Relaxed structures from a DFT study of one Zr atom on free-standing monolayer 1H-WS2 with a vacancy of one W and three of its S neighbours (cut from the upper face)

They can include metastable forms and reference structures, such as a clean host or a free molecule. Learned potentials proposed many of the starting structures, and made any amorphous part.

A slab (S51W26Zr, net moment 2 μB), relaxed in r2SCAN+rVV10:
78
Lattice="14.2655 8.2362 0 -14.2655 8.2362 0 0 0 17" pbc="T T F"
S 12.571 7.268 6.787
S -1.604 4.57 6.909
S 1.62 4.573 6.942
S 7.889 4.555 6.924
S 9.441 7.333 6.864
S -11.12 10.019 6.93
S -4.772 10.039 6.948
S -1.572 10.055 6.934
S 11.054 10.087 6.856
S -3.197 12.748 6.854
S 0.067 12.882 6.854
S -4.779 4.571 6.985
S 4.74 4.572 6.973
S -9.575 7.302 7.016
S -6.367 7.303 6.99
S -3.188 7.311 6.956
S 0.006 7.312 6.96
S 3.177 7.335 6.982
S 6.321 7.332 6.969
S -7.948 10.044 6.976
S 1.611 10.069 6.983
S 4.761 10.076 7.013
S 7.911 10.088 6.984
S 3.181 12.81 7.035
S 6.321 12.816 7.035
Zr 0.753 15.542 7.014
S 0.07 1.507 7.559
W 11.063 8.222 8.342
W -1.658 13.723 8.343
W -1.631 2.738 8.407
W -4.752 13.723 8.436
W 4.734 2.74 8.535
W 1.672 2.806 8.515
W -3.166 5.483 8.523
W -0.001 5.457 8.503
W 3.169 5.509 8.546
W 6.339 5.49 8.514
W -4.763 8.227 8.531
W -1.595 8.227 8.505
W 1.58 8.236 8.536
W 7.933 8.229 8.515
W -6.345 10.975 8.509
W -3.173 10.98 8.486
W -0.01 11.002 8.494
W 9.535 10.959 8.522
W -6.338 5.487 8.568
W -7.943 8.225 8.554
W 4.759 8.236 8.558
W -11.113 8.302 8.572
W 3.177 10.97 8.588
W 6.346 10.976 8.58
W 1.582 13.586 8.631
W 4.732 13.73 8.603
S 1.186 15.721 9.564
S -1.569 4.496 10.044
S 9.599 7.301 10.002
S 11.238 9.928 10.013
S -6.311 12.823 10.045
S -3.163 12.874 9.997
S 3.122 1.856 10.142
S -4.723 4.548 10.101
S -7.913 4.576 10.142
S 1.563 4.585 10.102
S 4.766 4.579 10.091
S -9.557 7.35 10.135
S -6.342 7.328 10.117
S -3.165 7.313 10.085
S -0.02 7.296 10.068
S 3.161 7.329 10.114
S 6.368 7.307 10.094
S 4.768 10.046 10.144
S 7.969 10.042 10.104
S -7.926 10.077 10.088
S -4.746 10.081 10.071
S -1.585 10.072 10.052
S 1.537 10.075 10.1
S -0.158 12.867 10.054
S 3.199 12.793 10.213

A slab (S51W26Zr, net moment 2 μB), relaxed in r2SCAN+rVV10:
78
Lattice="14.2655 8.2362 0 -14.2655 8.2362 0 0 0 17" pbc="T T F"
Zr -1.442 0.832 6.288
S -3.308 1.91 7.282
S 0.209 1.872 7.438
S -1.593 4.667 7.383
S 9.427 7.282 7.383
S -1.518 15.354 7.437
S -4.794 4.606 7.543
S 1.666 4.629 7.462
S 4.768 4.572 7.55
S -3.185 7.33 7.546
S 6.325 7.329 7.546
S 0.02 7.372 7.515
S -11.041 10.03 7.506
S -1.576 10.056 7.549
S 7.88 10.085 7.543
S -3.177 12.714 7.461
S -6.375 12.768 7.515
S 0.059 12.782 7.505
S -7.959 4.595 7.606
S -9.565 7.317 7.581
S -6.362 7.311 7.582
S 3.196 7.346 7.558
S -7.92 10.042 7.564
S -4.764 10.03 7.558
S 1.608 10.073 7.564
S 4.753 10.09 7.582
S 3.146 12.861 7.581
W -1.504 2.803 8.81
W 11.085 8.137 8.81
W 1.628 2.807 8.984
W 0.015 5.492 9.004
W -4.748 13.713 9.003
W -1.617 13.658 8.983
W -4.743 2.739 9.051
W -6.345 5.489 9.146
W -3.144 5.466 9.065
W 3.183 5.504 9.103
W 6.348 5.49 9.1
W -7.942 8.231 9.138
W -4.761 8.218 9.134
W -1.581 8.229 9.1
W 1.599 8.242 9.115
W 4.768 8.25 9.134
W 7.959 8.226 9.065
W -11.146 8.271 9.125
W -9.505 10.977 9.109
W -6.339 10.966 9.115
W -3.175 10.963 9.102
W 0.007 10.978 9.109
W 3.166 10.999 9.138
W 6.339 10.986 9.146
W 1.529 13.753 9.124
W -9.558 5.518 9.157
S -13.192 7.616 9.925
S -2.921 1.686 10.364
S -1.496 4.446 10.54
S 9.667 7.309 10.539
S 3.063 1.861 10.642
S 1.534 4.546 10.613
S 0.004 7.277 10.633
S -6.3 12.83 10.633
S -3.17 12.87 10.613
S -0.081 12.888 10.641
S -4.703 4.52 10.654
S -7.942 4.585 10.712
S 4.765 4.575 10.672
S -6.348 7.315 10.71
S -3.147 7.272 10.662
S 3.176 7.316 10.686
S 6.394 7.325 10.662
S -9.597 7.381 10.698
S 8 10.048 10.654
S -7.932 10.072 10.689
S -4.748 10.063 10.686
S -1.58 10.058 10.672
S 1.577 10.069 10.689
S 4.756 10.076 10.71
S 3.074 12.856 10.697

A slab (S51W26Zr), relaxed in r2SCAN+rVV10:
78
Lattice="14.2655 8.2362 0 -14.2655 8.2362 0 0 0 17" pbc="T T F"
S -3.189 1.841 6.817
S 0.04 1.832 6.802
S -1.611 4.602 6.828
S 9.475 7.33 6.828
S -1.567 15.521 6.803
S -4.783 4.57 6.937
S 1.619 4.573 6.851
S 4.749 4.558 6.914
S -3.189 7.324 6.917
S 0.003 7.337 6.899
S 3.175 7.334 6.921
S 6.328 7.335 6.917
S -11.115 9.976 6.932
S -7.944 10.049 6.935
S -4.764 10.055 6.921
S -1.573 10.08 6.915
S 1.591 10.091 6.935
S 7.916 10.093 6.937
S -6.353 12.801 6.899
S -3.151 12.783 6.851
S 0.068 12.874 6.933
S -7.963 4.597 6.988
S -9.594 7.31 6.994
S -6.372 7.311 6.955
S 4.748 10.098 6.955
S 3.137 12.89 6.994
W -1.553 2.75 8.316
W 11.107 8.206 8.316
W 1.561 2.758 8.387
W 0.001 5.461 8.418
W 9.537 5.504 8.418
W -1.609 13.741 8.388
Zr 0 0 8.481
W -4.72 2.725 8.472
W 4.736 2.737 8.488
W -6.345 5.488 8.525
W -3.164 5.478 8.467
W 3.163 5.486 8.469
W 6.338 5.495 8.467
W -7.951 8.237 8.522
W -4.763 8.233 8.495
W -1.59 8.236 8.467
W 1.583 8.241 8.479
W 4.753 8.244 8.495
W 7.939 8.237 8.467
W -6.345 10.981 8.479
W -3.169 10.989 8.469
W -0.003 11.002 8.488
W 3.157 11.003 8.522
W 6.34 10.986 8.525
W -9.549 5.513 8.57
W -11.151 8.207 8.582
W 1.583 13.79 8.582
S -2.971 1.715 9.942
S 3.077 1.858 10.04
S -1.545 4.491 9.967
S 1.542 4.532 9.994
S 4.752 4.578 10.035
S 7.953 4.6 10.01
S -3.159 7.305 10.038
S -0.007 7.284 10.01
S 3.159 7.311 10.043
S 6.359 7.319 10.038
S 9.603 7.328 9.968
S -4.752 10.08 10.043
S -1.589 10.067 10.035
S -3.154 12.87 9.995
S -0.07 12.878 10.04
S -4.719 4.544 10.051
S -7.923 4.574 10.101
S -6.34 7.328 10.076
S -9.537 7.363 10.127
S -7.938 10.087 10.056
S 1.561 10.067 10.056
S 4.748 10.063 10.076
S 7.97 10.05 10.051
S 3.12 12.814 10.127
S -12.736 7.353 10.198

A slab (S51W26Zr), relaxed in r2SCAN+rVV10:
78
Lattice="14.2655 8.2362 0 -14.2655 8.2362 0 0 0 17" pbc="T T F"
S -3.169 1.83 6.919
S -0.002 1.817 6.85
S 3.166 1.83 6.917
S -1.602 4.607 6.929
S 1.598 4.609 6.927
S -12.692 7.328 6.86
S -9.473 7.319 6.927
S 9.473 7.32 6.929
S 12.69 7.329 6.856
S -3.195 12.781 6.926
S -0.001 12.816 6.916
S 3.193 12.78 6.925
S -7.895 4.558 7.013
S -4.748 4.559 7.026
S 4.747 4.559 7.025
S 7.894 4.559 7.013
S -6.33 7.316 7.031
S -3.172 7.332 7.031
S 3.17 7.332 7.03
S 6.329 7.316 7.031
S -0.001 7.355 7.013
S -7.945 10.069 7.025
S -4.766 10.06 7.03
S -1.574 10.082 7.024
S 1.572 10.081 7.024
S 4.764 10.059 7.03
S 7.943 10.069 7.026
W -1.524 2.751 8.416
W 1.521 2.753 8.412
W -11.117 8.179 8.412
W 11.118 8.18 8.416
W -1.628 13.775 8.409
W 1.627 13.773 8.409
W -9.527 5.501 8.519
W -0.002 5.472 8.519
W 9.525 5.501 8.519
Zr -0.005 0.01 8.624
W -4.702 2.715 8.567
W 4.699 2.714 8.565
W -6.328 5.482 8.588
W -3.153 5.477 8.571
W 3.151 5.476 8.57
W 6.326 5.482 8.588
W -7.946 8.228 8.57
W -4.755 8.236 8.599
W 4.754 8.236 8.599
W 7.944 8.228 8.571
W -1.585 8.252 8.588
W 1.583 8.252 8.587
W -6.355 10.975 8.588
W -3.167 11.004 8.57
W -0.001 11.046 8.564
W 3.166 11.004 8.569
W 6.353 10.975 8.588
S -2.936 1.694 10.036
S 2.929 1.692 10.033
S -0.001 13.095 10.031
S -4.721 4.541 10.139
S -1.532 4.492 10.073
S 1.53 4.491 10.072
S 4.719 4.54 10.138
S -7.95 4.59 10.124
S 7.948 4.59 10.124
S -9.608 7.317 10.072
S -6.359 7.317 10.149
S -3.157 7.307 10.149
S -0.001 7.294 10.124
S 3.155 7.306 10.149
S 6.357 7.317 10.149
S 9.607 7.317 10.073
S -7.975 10.055 10.138
S -4.75 10.085 10.149
S -1.571 10.116 10.138
S 1.57 10.116 10.137
S 4.748 10.085 10.149
S 7.971 10.055 10.139
S -3.126 12.9 10.071
S 3.125 12.899 10.071

A slab (S51W26Zr, net moment 2 μB), relaxed in r2SCAN+rVV10:
78
Lattice="14.2655 8.2362 0 -14.2655 8.2362 0 0 0 17" pbc="T T F"
S -3.189 1.841 6.816
S 0.04 1.831 6.802
S -1.61 4.601 6.827
S 1.619 4.572 6.85
S 9.475 7.33 6.827
S -3.151 12.784 6.849
S -1.566 15.522 6.802
S -4.782 4.569 6.935
S 4.749 4.558 6.913
S -3.188 7.324 6.915
S 0.003 7.337 6.897
S 3.175 7.334 6.919
S 6.328 7.336 6.915
S -11.115 9.977 6.931
S -7.944 10.049 6.933
S -4.764 10.055 6.919
S -1.573 10.08 6.913
S 1.591 10.091 6.934
S 7.916 10.093 6.935
S -6.353 12.801 6.897
S 0.068 12.875 6.931
S -7.963 4.597 6.986
S -9.594 7.31 6.992
S -6.371 7.31 6.953
S 4.748 10.099 6.954
S 3.136 12.891 6.993
W -1.553 2.75 8.315
W 11.106 8.205 8.315
W 1.561 2.758 8.387
W 0.001 5.461 8.417
W 9.536 5.504 8.417
W -1.609 13.741 8.387
Zr 0 -0.001 8.483
W -4.72 2.724 8.471
W 4.736 2.737 8.487
W -6.344 5.488 8.524
W -3.164 5.478 8.466
W 3.163 5.486 8.467
W 6.338 5.495 8.465
W -7.95 8.237 8.52
W -4.763 8.233 8.493
W -1.59 8.236 8.465
W 1.583 8.241 8.478
W 4.753 8.244 8.493
W 7.939 8.237 8.466
W -6.345 10.981 8.477
W -3.169 10.99 8.467
W -0.003 11.003 8.487
W 3.156 11.003 8.52
W 6.34 10.987 8.524
W -9.548 5.513 8.568
W -11.151 8.206 8.58
W 1.582 13.791 8.581
S -2.97 1.714 9.941
S 3.078 1.857 10.038
S -4.719 4.545 10.05
S -1.545 4.492 9.967
S 1.543 4.532 9.993
S 4.752 4.578 10.033
S 7.953 4.6 10.009
S -3.159 7.305 10.036
S -0.008 7.284 10.009
S 3.159 7.311 10.041
S 6.359 7.319 10.036
S 9.602 7.328 9.967
S -4.752 10.08 10.041
S -1.589 10.068 10.034
S 7.97 10.05 10.05
S -3.154 12.87 9.993
S -0.07 12.878 10.039
S -7.923 4.574 10.099
S -6.34 7.328 10.074
S -9.537 7.363 10.125
S -7.938 10.087 10.054
S 1.561 10.067 10.055
S 4.748 10.063 10.075
S 3.121 12.815 10.125
S -12.735 7.353 10.198
